Relaxed structures from a DFT study of W on Se's site in free-standing monolayer WSe2 (2H) under 4% biaxial tension

They can include metastable forms and reference structures, such as a clean host or a free molecule. Learned potentials proposed many of the starting structures, and made any amorphous part.

A slab (Se71W37, charge +2), relaxed in HSE06:
108
Lattice="20.5122 0 0 -10.2561 17.7641 0 0 0 19" pbc="T T F"
Se 0.001 1.974 7.789
Se 3.462 1.931 7.923
Se 17.052 1.931 7.924
Se -1.693 4.992 7.924
Se 1.694 4.993 7.923
Se 0.001 7.953 7.949
Se -5.077 16.748 7.949
Se 5.078 16.748 7.949
Se -8.489 16.762 7.924
Se 8.489 16.762 7.924
Se 6.854 1.972 7.961
Se 10.257 1.974 7.964
Se 13.659 1.972 7.961
Se 5.128 4.935 7.953
Se 8.55 4.936 7.962
Se 11.964 4.936 7.962
Se 15.385 4.934 7.953
Se -3.424 7.911 7.961
Se 3.426 7.911 7.961
Se 6.84 7.897 7.962
Se 10.257 7.895 7.96
Se 13.673 7.897 7.962
Se -5.128 10.856 7.964
Se -1.711 10.869 7.966
Se 1.712 10.869 7.966
Se 5.129 10.856 7.964
Se 8.547 10.853 7.962
Se 11.966 10.853 7.962
Se -6.827 13.804 7.961
Se -3.408 13.809 7.967
Se 0 13.817 7.968
Se 3.409 13.809 7.966
Se 6.828 13.804 7.961
Se 10.257 13.817 7.953
Se -1.697 16.773 7.966
Se 1.698 16.773 7.966
W 0 0.037 9.506
W -1.676 2.942 9.506
W 1.679 2.943 9.504
W 0 5.972 9.547
W -6.794 17.739 9.547
W 6.795 17.739 9.547
W 10.256 0.003 9.588
W 5.128 2.955 9.564
W 8.551 2.963 9.583
W 11.962 2.963 9.583
W 15.386 2.955 9.564
W -3.412 5.924 9.564
W 3.414 5.924 9.564
W 6.835 5.919 9.577
W 10.257 5.924 9.581
W 13.679 5.919 9.577
W -5.131 8.884 9.583
W -1.712 8.895 9.582
W 1.713 8.895 9.582
W 5.132 8.884 9.583
W 8.55 8.881 9.581
W 11.964 8.881 9.581
W -6.837 11.838 9.583
W -3.421 11.841 9.588
W 0 11.847 9.589
W 3.422 11.841 9.588
W 6.838 11.838 9.583
W 10.257 11.847 9.577
W -8.542 14.807 9.564
W -5.118 14.795 9.582
W -1.705 14.802 9.589
W 1.706 14.801 9.589
W 5.119 14.795 9.582
W 8.543 14.807 9.564
W -3.406 17.761 9.582
W 3.407 17.76 9.582
W 0.003 1.975 11.068
Se 3.398 1.95 11.158
Se 17.115 1.95 11.158
Se 6.835 1.977 11.195
Se 10.257 1.979 11.207
Se 13.678 1.977 11.195
Se -1.677 4.929 11.158
Se 1.678 4.929 11.158
Se 5.121 4.93 11.188
Se 8.546 4.938 11.2
Se 11.968 4.938 11.2
Se 15.392 4.93 11.188
Se -3.419 7.892 11.195
Se 0.001 7.919 11.197
Se 3.42 7.892 11.195
Se 6.84 7.892 11.2
Se 10.257 7.895 11.203
Se 13.673 7.892 11.2
Se -5.132 10.854 11.207
Se -1.711 10.861 11.208
Se 1.712 10.861 11.208
Se 5.133 10.853 11.207
Se 8.551 10.856 11.2
Se 11.962 10.856 11.2
Se -6.84 13.817 11.195
Se -3.415 13.812 11.208
Se 0 13.817 11.211
Se 3.416 13.812 11.208
Se 6.841 13.817 11.195
Se 10.257 13.825 11.188
Se -8.536 16.807 11.159
Se -5.107 16.766 11.197
Se -1.704 16.777 11.208
Se 1.704 16.777 11.208
Se 5.108 16.766 11.197
Se 8.537 16.807 11.159

A slab (Se71W37, charge +2), relaxed in HSE06:
108
Lattice="20.5122 0 0 -10.2561 17.7641 0 0 0 19" pbc="T T F"
Se 3.505 1.947 7.842
Se 17.008 1.946 7.841
Se -1.728 5.023 7.841
Se 1.729 5.022 7.842
Se -8.48 16.717 7.842
Se 8.481 16.717 7.842
Se 6.873 1.973 7.902
Se 10.257 1.971 7.913
Se 13.64 1.973 7.902
Se 5.151 4.948 7.903
Se 8.557 4.937 7.905
Se 11.956 4.938 7.905
Se 15.362 4.948 7.904
Se -3.435 7.926 7.902
Se 0.001 7.925 7.92
Se 3.436 7.926 7.902
Se 6.845 7.902 7.905
Se 10.257 7.895 7.907
Se 13.668 7.902 7.905
Se 8.545 10.846 7.905
Se 11.968 10.846 7.905
Se -5.125 10.857 7.913
Se -1.709 10.864 7.916
Se 1.71 10.865 7.916
Se 5.126 10.857 7.913
Se -6.818 13.787 7.902
Se -3.411 13.812 7.916
Se 0.001 13.817 7.921
Se 3.412 13.812 7.916
Se 6.82 13.787 7.902
Se 10.257 13.79 7.903
Se -5.101 16.762 7.92
Se -1.701 16.773 7.916
Se 1.702 16.773 7.916
Se 5.103 16.763 7.921
Se 0 1.974 8.059
W 18.617 3.068 9.449
W 6.854 0.005 9.533
W 10.257 0 9.538
W 13.66 0.006 9.534
W 5.163 2.958 9.512
W 8.556 2.966 9.531
W 11.957 2.966 9.531
W 15.351 2.958 9.512
W 1.893 3.067 9.451
W 0.001 5.926 9.512
W 6.853 5.93 9.523
W 10.256 5.924 9.527
W 13.66 5.93 9.523
W -3.433 5.952 9.512
W 3.434 5.952 9.512
W -1.721 8.893 9.533
W 1.722 8.893 9.533
W 5.138 8.887 9.531
W 8.55 8.881 9.527
W 11.964 8.881 9.527
W 15.376 8.888 9.531
W -3.418 11.843 9.537
W 0.001 11.843 9.54
W 3.419 11.843 9.538
W 6.838 11.832 9.531
W 10.257 11.825 9.523
W 13.676 11.832 9.531
W -8.527 14.775 9.512
W -5.124 14.787 9.533
W -1.709 14.803 9.54
W 1.71 14.803 9.54
W 5.126 14.787 9.534
W 8.528 14.776 9.512
W 10.256 17.553 9.451
W -6.832 17.761 9.511
W 6.834 17.762 9.512
W -0.002 1.975 10.679
Se 3.452 1.97 11.137
Se 17.062 1.971 11.138
Se 5.146 4.944 11.13
Se 8.553 4.941 11.149
Se 11.96 4.941 11.149
Se 15.367 4.945 11.13
Se -1.722 4.964 11.138
Se 1.723 4.964 11.138
Se 0 7.901 11.138
Se 6.847 7.897 11.149
Se 10.257 7.895 11.148
Se 13.667 7.897 11.149
Se 8.55 10.847 11.149
Se 11.963 10.848 11.149
Se 10.257 13.796 11.13
Se -8.527 16.751 11.137
Se -5.122 16.774 11.138
Se 5.124 16.775 11.139
Se 8.528 16.751 11.139
Se 6.855 1.98 11.151
Se 10.256 1.978 11.154
Se 13.658 1.981 11.152
Se -3.432 7.907 11.152
Se 3.433 7.907 11.152
Se -5.131 10.854 11.154
Se -1.711 10.858 11.159
Se 1.712 10.858 11.159
Se 5.132 10.854 11.154
Se -6.834 13.799 11.151
Se -3.417 13.814 11.159
Se 0.001 13.816 11.159
Se 3.418 13.814 11.159
Se 6.835 13.799 11.152
Se -1.706 16.778 11.159
Se 1.707 16.778 11.159

A slab (Se71W37, charge +1, net moment 1 μB), relaxed in HSE06:
108
Lattice="20.5122 0 0 -10.2561 17.7641 0 0 0 19" pbc="T T F"
Se 3.483 1.939 7.846
Se 17.033 1.941 7.849
Se -1.711 5.003 7.849
Se 1.711 5.007 7.847
Se -8.486 16.74 7.848
Se 8.487 16.741 7.848
Se 0 1.974 7.919
Se 6.862 1.971 7.899
Se 10.257 1.97 7.908
Se 13.653 1.971 7.9
Se 5.138 4.94 7.896
Se 8.553 4.935 7.9
Se 11.961 4.935 7.9
Se 15.375 4.94 7.898
Se -3.427 7.916 7.9
Se 0 7.924 7.912
Se 3.428 7.917 7.899
Se 6.841 7.9 7.9
Se 10.257 7.895 7.901
Se 13.672 7.899 7.901
Se -5.125 10.857 7.909
Se -1.709 10.863 7.913
Se 1.71 10.863 7.913
Se 5.126 10.858 7.908
Se 8.545 10.851 7.9
Se 11.968 10.851 7.9
Se -6.823 13.798 7.899
Se -3.411 13.812 7.913
Se 0.001 13.816 7.918
Se 3.412 13.813 7.913
Se 6.824 13.798 7.899
Se 10.257 13.806 7.897
Se -5.101 16.762 7.911
Se -1.702 16.773 7.912
Se 1.703 16.773 7.913
Se 5.103 16.763 7.912
W 1.821 3.024 9.449
W 6.85 0.003 9.528
W 10.257 0 9.532
W 13.663 0.003 9.529
W 5.147 2.954 9.505
W 8.553 2.964 9.524
W 11.961 2.964 9.524
W 15.367 2.955 9.507
W 18.696 3.023 9.455
W -3.422 5.939 9.507
W 0 5.931 9.505
W 3.424 5.94 9.505
W 6.845 5.925 9.516
W 10.257 5.923 9.52
W 13.668 5.925 9.517
W -1.718 8.89 9.529
W 1.718 8.891 9.528
W 5.134 8.885 9.524
W 8.548 8.881 9.52
W 11.965 8.881 9.52
W 15.379 8.885 9.524
W -3.418 11.842 9.532
W 0 11.843 9.535
W 3.419 11.843 9.532
W 6.838 11.837 9.524
W 10.256 11.835 9.516
W 13.675 11.837 9.524
W -8.532 14.791 9.506
W -5.124 14.791 9.528
W -1.708 14.803 9.535
W 1.709 14.803 9.535
W 5.125 14.792 9.528
W 8.533 14.791 9.506
W 10.257 17.639 9.452
W -6.827 17.758 9.503
W 6.829 17.759 9.505
W 0.008 1.974 10.866
Se 3.43 1.968 11.126
Se 6.844 1.98 11.142
Se 10.257 1.978 11.146
Se 13.669 1.98 11.143
Se 17.084 1.97 11.128
Se -1.711 4.946 11.129
Se 1.712 4.945 11.126
Se 5.134 4.937 11.123
Se 8.549 4.939 11.139
Se 11.964 4.939 11.14
Se 15.379 4.938 11.124
Se -3.427 7.897 11.143
Se 0.001 7.899 11.135
Se 3.428 7.897 11.142
Se 6.843 7.894 11.139
Se 10.256 7.895 11.139
Se 13.67 7.894 11.14
Se -5.131 10.853 11.146
Se 5.132 10.854 11.146
Se 8.551 10.852 11.139
Se 11.962 10.852 11.139
Se -6.839 13.808 11.142
Se 6.84 13.808 11.142
Se 10.256 13.81 11.124
Se -8.537 16.77 11.127
Se -5.124 16.775 11.135
Se 5.126 16.775 11.135
Se 8.539 16.77 11.126
Se -1.711 10.857 11.153
Se 1.712 10.857 11.152
Se -3.418 13.814 11.152
Se 0 13.816 11.154
Se 3.419 13.814 11.152
Se -1.707 16.778 11.152
Se 1.708 16.778 11.153

A slab (Se71W37, charge +1, net moment 1 μB), relaxed in HSE06:
108
Lattice="20.5122 0 0 -10.2561 17.7641 0 0 0 19" pbc="T T F"
Se -1.742 5.173 7.773
Se -8.36 16.631 7.775
Se 16.987 1.949 7.867
Se 15.334 4.966 7.923
Se 13.645 7.902 7.937
Se -3.445 7.995 7.9
Se 0.019 7.955 7.949
Se 11.957 10.826 7.937
Se -5.111 10.866 7.924
Se -1.683 10.893 7.944
Se -6.766 13.745 7.9
Se -3.374 13.822 7.944
Se 10.258 13.755 7.922
Se 8.472 16.691 7.865
Se -5.069 16.764 7.95
Se 3.373 1.965 7.985
Se 6.82 1.975 7.989
Se 10.243 1.979 7.99
Se 13.66 2 7.98
Se 1.678 4.9 7.985
Se 5.089 4.912 8.004
Se 8.511 4.922 7.989
Se 11.925 4.93 7.967
Se 3.411 7.879 7.988
Se 6.809 7.87 7.989
Se 10.222 7.875 7.966
Se 5.125 10.84 7.99
Se 8.522 10.821 7.966
Se 1.733 10.876 7.976
Se 0.035 13.837 7.974
Se 3.444 13.825 7.99
Se 6.851 13.788 7.979
Se -1.68 16.788 7.977
Se 1.73 16.795 7.99
Se 5.124 16.774 7.976
Se -0.09 1.922 8.11
W 18.56 3.249 9.361
W 10.377 17.41 9.362
W -3.467 6.027 9.497
W -0.04 5.966 9.54
W -5.145 8.911 9.545
W -6.821 11.814 9.545
W -8.481 14.71 9.497
W -6.821 17.708 9.54
W 10.27 0.009 9.607
W 13.7 0.022 9.603
W 17.104 0.001 9.568
W 5.093 2.93 9.608
W 8.527 2.955 9.612
W 11.952 2.973 9.602
W 15.394 3.003 9.561
W 3.374 5.906 9.609
W 6.807 5.903 9.614
W 10.23 5.914 9.595
W 13.645 5.936 9.561
W -1.721 8.921 9.552
W 1.714 8.903 9.593
W 5.113 8.867 9.611
W 8.528 8.862 9.595
W 11.946 8.87 9.565
W 3.433 11.85 9.607
W 6.841 11.823 9.601
W 10.254 11.808 9.56
W -3.404 11.852 9.559
W 0.018 11.862 9.586
W -5.101 14.774 9.552
W -1.685 14.81 9.586
W 1.735 14.818 9.604
W 5.159 14.812 9.602
W 8.586 14.787 9.561
W -3.4 17.758 9.593
W 1.655 2.931 9.652
W -0.54 1.664 10.628
Se -1.785 5.044 11.121
Se -8.493 16.658 11.121
Se 3.356 1.901 11.22
Se 6.815 1.956 11.226
Se 10.251 1.98 11.226
Se 13.701 2.014 11.204
Se 17.185 1.996 11.186
Se 1.614 4.918 11.22
Se 5.085 4.91 11.226
Se 8.526 4.928 11.227
Se 11.955 4.95 11.207
Se 15.382 4.996 11.154
Se -3.444 7.948 11.162
Se -0.023 7.923 11.177
Se 3.392 7.885 11.226
Se 6.821 7.88 11.226
Se 10.247 7.889 11.205
Se 13.665 7.909 11.175
Se 5.131 10.847 11.226
Se 8.555 10.837 11.207
Se 11.972 10.84 11.175
Se -5.121 10.861 11.175
Se -1.707 10.873 11.187
Se 1.713 10.871 11.217
Se -6.806 13.769 11.162
Se -3.404 13.811 11.187
Se 0.018 13.827 11.212
Se 3.446 13.828 11.222
Se 6.883 13.816 11.204
Se 10.307 13.782 11.154
Se -5.118 16.744 11.177
Se -1.695 16.773 11.217
Se 1.734 16.795 11.222
Se 5.159 16.794 11.212
Se 8.611 16.837 11.188

A slab (Se71W37), relaxed in HSE06:
108
Lattice="20.5122 0 0 -10.2561 17.7641 0 0 0 19" pbc="T T F"
Se -1.754 5.193 7.763
Se -8.342 16.608 7.761
Se 17.006 1.973 7.92
Se 15.331 4.97 7.936
Se 13.641 7.903 7.947
Se -3.447 8.004 7.905
Se 0.015 7.959 7.95
Se 11.956 10.823 7.946
Se -5.108 10.867 7.929
Se -1.677 10.899 7.945
Se -6.757 13.737 7.905
Se -3.364 13.821 7.945
Se 10.261 13.753 7.935
Se 8.504 16.705 7.922
Se -5.063 16.757 7.949
Se 3.343 1.957 8.007
Se 6.807 1.971 7.998
Se 10.24 1.981 8.002
Se 13.669 2.006 7.998
Se 1.658 4.878 8.006
Se 5.067 4.899 8.022
Se 8.498 4.917 8.004
Se 11.92 4.929 7.98
Se 3.402 7.87 7.998
Se 6.798 7.862 8.003
Se 10.214 7.871 7.979
Se 5.126 10.838 8.002
Se 8.52 10.819 7.98
Se 1.738 10.879 7.983
Se 0.045 13.842 7.979
Se 3.456 13.832 8.002
Se 6.863 13.797 7.997
Se -1.674 16.789 7.983
Se 1.741 16.801 8.002
Se 5.144 16.787 7.993
Se -0.109 1.912 8.136
W 18.599 3.306 9.396
W -10.053 17.417 9.396
W -3.468 6.041 9.504
W -0.074 5.974 9.541
W -8.467 14.701 9.503
W -6.828 17.671 9.54
W 10.274 0.009 9.615
W 13.709 0.025 9.618
W 17.097 0.005 9.607
W 5.075 2.91 9.62
W 8.517 2.949 9.622
W 11.95 2.973 9.614
W 15.393 3.021 9.579
W 3.349 5.9 9.62
W 6.791 5.895 9.627
W 10.221 5.911 9.607
W 13.641 5.941 9.572
W -5.146 8.916 9.551
W -1.72 8.932 9.553
W 1.71 8.905 9.598
W 5.104 8.862 9.622
W 8.52 8.857 9.606
W 11.942 8.869 9.574
W -6.816 11.809 9.55
W 6.841 11.824 9.613
W 10.256 11.804 9.571
W -3.398 11.854 9.562
W 0.022 11.866 9.589
W 3.436 11.853 9.615
W -5.089 14.768 9.553
W -1.677 14.81 9.589
W 1.742 14.822 9.612
W 5.168 14.822 9.618
W 8.604 14.782 9.579
W -3.398 17.753 9.598
W 1.615 2.908 9.664
W -0.681 1.578 10.623
Se 3.322 1.874 11.22
Se 6.803 1.946 11.234
Se 10.246 1.979 11.234
Se 13.7 2.019 11.217
Se 17.183 2.024 11.215
Se 1.576 4.9 11.221
Se 5.06 4.895 11.233
Se 8.514 4.922 11.236
Se 11.95 4.951 11.216
Se 15.382 5.012 11.166
Se -1.794 5.076 11.152
Se -0.029 7.927 11.179
Se 3.378 7.879 11.234
Se 6.81 7.873 11.236
Se 10.241 7.887 11.214
Se 13.664 7.913 11.182
Se -3.442 7.961 11.166
Se 5.128 10.845 11.234
Se 8.554 10.834 11.216
Se 11.976 10.838 11.182
Se -5.115 10.863 11.179
Se -1.702 10.878 11.19
Se 1.713 10.873 11.22
Se -6.791 13.762 11.166
Se -3.395 13.811 11.19
Se 0.023 13.83 11.216
Se 3.452 13.831 11.23
Se 6.891 13.818 11.216
Se 10.322 13.776 11.166
Se -8.464 16.632 11.153
Se -5.113 16.735 11.178
Se -1.692 16.771 11.22
Se 1.738 16.797 11.231
Se 5.157 16.794 11.239
Se 8.636 16.833 11.213

A slab (Se71W37, net moment 2 μB), relaxed in HSE06:
108
Lattice="20.5122 0 0 -10.2561 17.7641 0 0 0 19" pbc="T T F"
Se 3.599 1.892 7.79
Se 16.915 1.892 7.791
Se 6.914 1.949 7.899
Se 13.598 1.949 7.898
Se 10.256 1.955 7.919
Se -1.728 5.011 7.881
Se 1.728 5.01 7.881
Se 5.161 4.953 7.92
Se 8.562 4.95 7.927
Se 11.95 4.95 7.927
Se 15.351 4.953 7.92
Se -5.092 16.738 7.937
Se -1.693 16.74 7.934
Se 1.694 16.74 7.934
Se 5.093 16.739 7.937
Se 0 2.058 7.985
Se -3.437 7.899 7.966
Se 0 7.882 7.981
Se 3.437 7.898 7.966
Se 6.849 7.925 7.952
Se 10.256 7.928 7.952
Se 13.664 7.925 7.952
Se -1.711 10.831 7.977
Se 1.711 10.83 7.978
Se -5.137 10.866 7.974
Se 5.137 10.865 7.974
Se 8.553 10.891 7.972
Se 11.96 10.891 7.972
Se -6.847 13.835 7.971
Se -3.413 13.79 7.963
Se 0 13.78 7.963
Se 3.414 13.79 7.963
Se 6.848 13.835 7.971
Se 10.256 13.864 7.984
Se -8.559 16.826 7.962
Se 8.56 16.826 7.963
W 1.993 3.001 9.396
W 18.52 3.002 9.397
W 3.468 0.012 9.529
W 17.045 0.012 9.53
W 5.214 2.943 9.496
W 15.299 2.943 9.496
W 8.572 2.958 9.536
W 11.941 2.959 9.536
W 6.858 5.934 9.548
W 13.654 5.934 9.548
W 0 17.747 9.55
W -3.385 17.753 9.543
W 3.385 17.753 9.543
W 0.001 0.091 9.609
W -0.001 5.891 9.578
W 3.437 5.902 9.553
W 10.256 5.937 9.552
W 17.075 5.903 9.553
W -1.716 8.857 9.593
W 1.716 8.856 9.594
W 5.141 8.886 9.584
W 8.552 8.905 9.577
W 11.961 8.905 9.577
W 15.372 8.887 9.584
W -3.417 11.829 9.591
W 0 11.817 9.592
W 3.418 11.829 9.591
W -6.842 11.864 9.592
W 6.842 11.864 9.592
W 10.256 11.878 9.593
W -5.114 14.792 9.577
W -1.703 14.782 9.573
W 1.704 14.782 9.573
W 5.115 14.792 9.577
W -8.539 14.854 9.588
W 8.54 14.855 9.588
W 0 2.547 10.817
Se 3.521 1.974 11.124
Se 16.992 1.975 11.124
Se 5.168 4.908 11.145
Se 15.345 4.908 11.145
Se 6.88 1.968 11.152
Se 10.256 1.966 11.163
Se 13.632 1.968 11.151
Se -1.715 4.864 11.189
Se 1.713 4.862 11.189
Se 8.558 4.934 11.162
Se 11.954 4.934 11.162
Se -3.438 7.863 11.194
Se 0 7.859 11.203
Se 3.438 7.862 11.194
Se 6.853 7.894 11.188
Se 10.256 7.904 11.186
Se 13.66 7.894 11.188
Se -1.712 10.832 11.21
Se 1.712 10.832 11.21
Se -5.137 10.858 11.206
Se 5.137 10.858 11.206
Se 8.552 10.877 11.205
Se 11.961 10.877 11.205
Se -6.838 13.847 11.205
Se -3.41 13.809 11.2
Se 0 13.8 11.198
Se 3.411 13.809 11.2
Se 6.838 13.847 11.205
Se 10.256 13.869 11.203
Se -5.101 16.783 11.165
Se -1.699 16.768 11.176
Se 1.699 16.768 11.176
Se 5.101 16.783 11.165
Se -8.53 16.875 11.195
Se 8.53 16.875 11.195

A slab (Se71W37, charge -1, net moment 1 μB), relaxed in r2SCAN+rVV10:
108
Lattice="20.5869 0 0 -10.2934 17.8287 0 0 0 19" pbc="T T F"
Se -1.749 5.183 7.763
Se -8.392 16.693 7.76
Se 17.094 1.974 7.922
Se 15.403 4.978 7.924
Se 13.699 7.93 7.931
Se -3.452 8.019 7.896
Se 0.014 7.986 7.932
Se -5.127 10.906 7.917
Se -1.685 10.937 7.932
Se 12.001 10.87 7.931
Se -6.79 13.8 7.896
Se 10.297 13.823 7.924
Se -3.38 13.871 7.932
Se -5.085 16.818 7.932
Se 8.542 16.792 7.924
Se -0.102 1.922 8.014
Se 3.351 1.955 7.983
Se 6.829 1.976 7.978
Se 10.278 1.984 7.983
Se 13.722 2.001 7.982
Se 1.654 4.896 7.983
Se 5.081 4.915 7.997
Se 8.53 4.934 7.983
Se 11.971 4.946 7.962
Se 3.411 7.898 7.978
Se 6.823 7.892 7.983
Se 10.256 7.903 7.96
Se 1.741 10.919 7.967
Se 5.142 10.881 7.983
Se 8.553 10.866 7.962
Se 0.042 13.891 7.965
Se 3.464 13.884 7.988
Se 6.88 13.856 7.983
Se -1.682 16.848 7.967
Se 1.746 16.858 7.988
Se 5.167 16.85 7.989
W -1.88 3.277 9.411
W -10.104 17.535 9.411
W -3.464 6.048 9.497
W -0.069 5.997 9.53
W -5.16 8.945 9.54
W -1.723 8.962 9.543
W -6.842 11.859 9.54
W -8.502 14.777 9.497
W -5.108 14.827 9.543
W -6.85 17.739 9.529
W 10.309 0.007 9.601
W 13.754 0.018 9.61
W 17.162 0.007 9.615
W 1.584 2.896 9.629
W 5.087 2.92 9.597
W 8.548 2.958 9.603
W 11.995 2.981 9.596
W 15.454 3.017 9.567
W 3.357 5.916 9.597
W 6.814 5.915 9.606
W 10.261 5.932 9.588
W 13.699 5.959 9.557
W 1.714 8.936 9.583
W 5.12 8.896 9.604
W 8.552 8.893 9.588
W 11.991 8.904 9.559
W -3.411 11.897 9.552
W 0.02 11.908 9.578
W 3.445 11.896 9.601
W 6.863 11.87 9.597
W 10.294 11.856 9.557
W 8.625 14.848 9.567
W -1.686 14.862 9.578
W 1.743 14.873 9.602
W 5.178 14.875 9.61
W -3.413 17.817 9.583
W -0.652 1.602 10.728
Se 3.317 1.889 11.199
Se 6.822 1.956 11.217
Se 10.283 1.986 11.221
Se 13.749 2.021 11.207
Se 17.224 2.038 11.217
Se 1.579 4.9 11.2
Se 5.073 4.91 11.214
Se 8.544 4.94 11.218
Se 11.998 4.967 11.2
Se 15.444 5.018 11.158
Se -1.78 5.079 11.151
Se 3.39 7.902 11.217
Se 6.834 7.901 11.218
Se 10.28 7.916 11.198
Se 13.717 7.938 11.171
Se -3.449 7.981 11.158
Se -0.025 7.955 11.172
Se -5.135 10.902 11.17
Se -1.709 10.916 11.182
Se 1.718 10.91 11.21
Se 5.146 10.885 11.221
Se 8.585 10.879 11.2
Se 12.018 10.882 11.171
Se -6.821 13.823 11.157
Se 10.352 13.838 11.158
Se -3.409 13.862 11.182
Se 0.02 13.878 11.209
Se 3.458 13.879 11.224
Se 6.91 13.87 11.207
Se -8.498 16.718 11.152
Se -5.132 16.8 11.172
Se -1.701 16.833 11.209
Se 1.739 16.856 11.224
Se 5.171 16.853 11.24
Se 8.663 16.874 11.216

A slab (Se71W37, charge -1, net moment 3 μB), relaxed in r2SCAN+rVV10:
108
Lattice="20.5869 0 0 -10.2934 17.8287 0 0 0 19" pbc="T T F"
Se -1.73 5.151 7.786
Se -8.413 16.726 7.786
Se 17.087 1.958 7.881
Se 15.415 4.965 7.925
Se 13.707 7.929 7.927
Se -3.447 8.004 7.9
Se 0.015 7.978 7.939
Se -5.13 10.904 7.922
Se -1.693 10.928 7.935
Se 12.005 10.878 7.927
Se -6.801 13.813 7.9
Se 10.292 13.839 7.925
Se -3.392 13.869 7.935
Se -5.091 16.823 7.94
Se 8.524 16.79 7.881
Se -0.069 1.941 7.987
Se 3.389 1.965 7.97
Se 6.847 1.979 7.969
Se 10.282 1.981 7.974
Se 13.706 1.986 7.959
Se 1.681 4.923 7.97
Se 5.11 4.931 7.981
Se 8.549 4.941 7.971
Se 11.982 4.948 7.952
Se 3.422 7.911 7.969
Se 6.838 7.905 7.971
Se 10.269 7.91 7.952
Se 1.732 10.913 7.963
Se 5.141 10.885 7.974
Se 8.561 10.874 7.953
Se 6.858 13.848 7.96
Se 0.026 13.881 7.963
Se 3.444 13.872 7.974
Se -1.692 16.843 7.963
Se 1.726 16.846 7.974
Se 5.14 16.834 7.979
W 18.694 3.208 9.396
W 10.411 17.557 9.396
W 15.438 2.976 9.55
W -3.444 6.027 9.498
W -0.039 5.985 9.533
W 13.708 5.955 9.549
W -5.156 8.936 9.54
W -1.725 8.952 9.547
W -6.848 11.866 9.541
W 10.296 11.865 9.549
W -8.511 14.803 9.498
W -5.118 14.83 9.547
W -6.845 17.773 9.533
W 10.301 0 9.592
W 13.727 0.015 9.592
W 17.165 0.005 9.571
W 1.641 2.928 9.626
W 5.12 2.944 9.588
W 8.56 2.964 9.593
W 12.002 2.977 9.584
W 3.394 5.933 9.588
W 6.834 5.926 9.592
W 10.274 5.937 9.578
W 1.721 8.933 9.58
W 5.132 8.902 9.593
W 8.563 8.901 9.578
W 11.999 8.909 9.554
W -3.417 11.894 9.555
W 0.012 11.899 9.577
W 3.436 11.892 9.593
W 6.864 11.877 9.584
W -1.697 14.86 9.577
W 1.731 14.866 9.593
W 5.161 14.852 9.592
W 8.581 14.854 9.55
W -3.411 17.823 9.58
W -0.442 1.725 10.794
Se -1.76 5.038 11.134
Se 15.449 4.987 11.14
Se 10.329 13.857 11.14
Se -8.525 16.756 11.134
Se 3.365 1.919 11.198
Se 6.842 1.966 11.21
Se 10.289 1.985 11.208
Se 13.739 2.005 11.198
Se 17.219 2.014 11.175
Se 1.629 4.926 11.197
Se 5.105 4.928 11.206
Se 8.561 4.947 11.207
Se 12.007 4.965 11.189
Se -0.018 7.948 11.17
Se 3.408 7.912 11.21
Se 6.85 7.911 11.207
Se 10.289 7.921 11.189
Se 13.722 7.932 11.167
Se -3.446 7.962 11.158
Se -5.14 10.899 11.168
Se -1.714 10.909 11.183
Se 1.716 10.906 11.206
Se 5.149 10.889 11.208
Se 8.588 10.887 11.189
Se 12.015 10.888 11.167
Se -6.836 13.834 11.158
Se -3.418 13.861 11.184
Se 0.011 13.873 11.203
Se 3.445 13.872 11.214
Se 6.891 13.867 11.199
Se -5.134 16.81 11.171
Se -1.706 16.833 11.206
Se 1.727 16.848 11.214
Se 5.165 16.848 11.199
Se 8.639 16.878 11.175
